Relaxed surfaces of Pt3Ag2Au4 (Cm)

Miller indices refer to the conventional cell with roughly a = 14.8 Å, b = 2.8 Å, c = 7.8 Å, beta = 115.0°. A slab's termination, or an adsorbate's site, needn't be the most stable one. Unless it was free, the lattice is the bulk crystal's, which may come from another functional.

A (001) slab (4 Ag, 8 Au and 6 Pt atoms), relaxed in r2SCAN+rVV10 with the first 6 atoms held:
18
Lattice="2.82 0 0 -1.41 7.3779 0 0 0 26.2384" pbc="T T F"
Au 0 1.658 11.888
Pt 1.41 4.079 11.924
Au 0 6.546 11.948
Pt 0 0.056 14.29
Au 1.41 2.499 14.304
Ag 0 4.954 14.307
Ag 1.41 0.942 7.177
Au 1.41 5.802 7.194
Pt 0 3.401 7.257
Pt 0 0.013 9.537
Ag 1.41 2.459 9.527
Au 0 4.941 9.607
Ag 0 6.51 16.614
Au 0 1.602 16.654
Pt 1.41 4.068 16.674
Pt 1.41 0.768 18.962
Au 0 3.208 19.041
Au 1.41 5.739 19.032

A (001) slab (4 Ag, 8 Au and 6 Pt atoms), relaxed in r2SCAN+rVV10 with the first 6 atoms held:
18
Lattice="2.82 0 0 -1.41 7.3779 0 0 0 26.2769" pbc="T T F"
Ag 1.41 2.455 11.918
Pt 0 0.002 11.977
Au 0 4.922 11.987
Au 0 1.658 14.29
Pt 1.41 4.079 14.326
Au 0 6.546 14.351
Au 1.41 2.423 7.248
Au 0 4.968 7.175
Pt 0 0.001 7.287
Ag 1.41 0.892 9.635
Pt 0 3.382 9.591
Au 1.41 5.813 9.624
Pt 0 0.05 16.726
Au 1.41 2.494 16.668
Ag 0 4.964 16.705
Pt 1.41 4.026 19.011
Au 0 1.625 19.085
Ag 0 6.477 19.077

A (100) slab (4 Ag, 8 Au and 6 Pt atoms), relaxed in r2SCAN+rVV10 with the first 6 atoms held:
18
Lattice="2.82 0 0 0 7.8247 0 0 0 25.9697" pbc="T T F"
Au 0 1.477 11.66
Au 1.41 6.778 11.858
Pt 0 4.302 12.085
Ag 1.41 2.513 13.885
Pt 0 0.003 14.082
Au 1.41 5.324 14.33
Ag 0 7.097 7.203
Pt 1.41 4.628 7.421
Au 0 2.223 7.637
Pt 1.41 0.471 9.365
Ag 0 5.793 9.61
Au 1.41 3.306 9.912
Pt 0 3.596 16.155
Ag 1.41 1.125 16.269
Au 0 6.421 16.544
Au 1.41 4.647 18.411
Au 0 2.097 18.613
Pt 1.41 7.51 18.657

A (31-2) slab (10 Ag, 20 Au and 15 Pt atoms), relaxed in r2SCAN+rVV10 with the first 9 atoms held:
45
Lattice="8.2946 0 0 -2.8989 7.9951 0 0 0 23.8363" pbc="T T F"
Au 2.818 5.519 11.649
Pt 4.726 0.187 11.656
Au 3.747 2.812 11.688
Ag 1.871 0.651 11.924
Pt 0.958 3.329 11.902
Au 0.001 5.997 11.898
Ag 7.432 1.107 12.171
Au 6.465 3.768 12.175
Pt 5.494 6.416 12.188
Au -0.177 7.454 7.237
Au 1.813 2.218 7.254
Au 7.257 2.656 7.363
Pt 0.757 4.845 7.367
Ag 6.251 5.334 7.367
Pt -0.004 0.095 7.508
Au 5.489 0.451 7.64
Ag 3.497 5.785 7.616
Pt 4.536 3.122 7.804
Au 3.284 1.149 9.437
Au 2.358 3.877 9.441
Pt 1.364 6.548 9.421
Pt 0.469 1.674 9.718
Au -0.52 4.321 9.703
Ag -1.513 6.971 9.696
Pt 5.01 4.772 9.95
Ag 4.035 7.423 9.92
Au 5.985 2.09 9.966
Pt 5.199 1.836 13.857
Au 4.21 4.504 13.903
Au 3.309 7.205 13.867
Ag 2.383 2.324 14.149
Pt 1.435 4.975 14.126
Au 0.488 7.665 14.103
Pt 0.569 0.036 14.404
Ag -0.386 2.744 14.391
Au -1.365 5.408 14.449
Pt 5.642 3.432 16.014
Au 6.724 0.859 16.178
Au 4.749 6.147 16.215
Pt 1.971 6.608 16.275
Au 3.926 1.307 16.455
Pt 1.125 1.657 16.493
Ag 2.892 3.959 16.473
Ag 0.109 4.363 16.619
Au -0.749 7.104 16.61

A (201) slab (6 Ag, 12 Au and 9 Pt atoms), relaxed in r2SCAN+rVV10 with the first 9 atoms held:
27
Lattice="2.82 0 0 -1.41 12.826 0 0 0 25.5493" pbc="T T F"
Ag 1.41 2.043 11.278
Au 0 10.775 11.403
Au 0 6.782 11.518
Pt 0 4.119 12.635
Pt 0 0.003 12.754
Pt 1.41 8.78 12.887
Au 1.41 6.147 13.997
Ag 1.41 2.08 14.061
Au 0 10.822 14.271
Ag 1.41 8.725 7.265
Au 1.41 4.632 7.396
Au 1.41 0.585 7.548
Pt 0 10.814 8.502
Pt 0 6.689 8.606
Pt 0 2.638 8.765
Ag 1.41 8.759 9.987
Au 1.41 12.803 9.954
Au 1.41 4.682 10.216
Au 0 4.099 15.445
Ag 0 8.18 15.358
Au 0 0.12 15.556
Pt 1.41 10.243 16.751
Pt 1.41 6.162 16.905
Pt 1.41 2.061 17.01
Au 0 12.295 17.965
Ag 0 8.246 18.122
Au 0 4.136 18.211
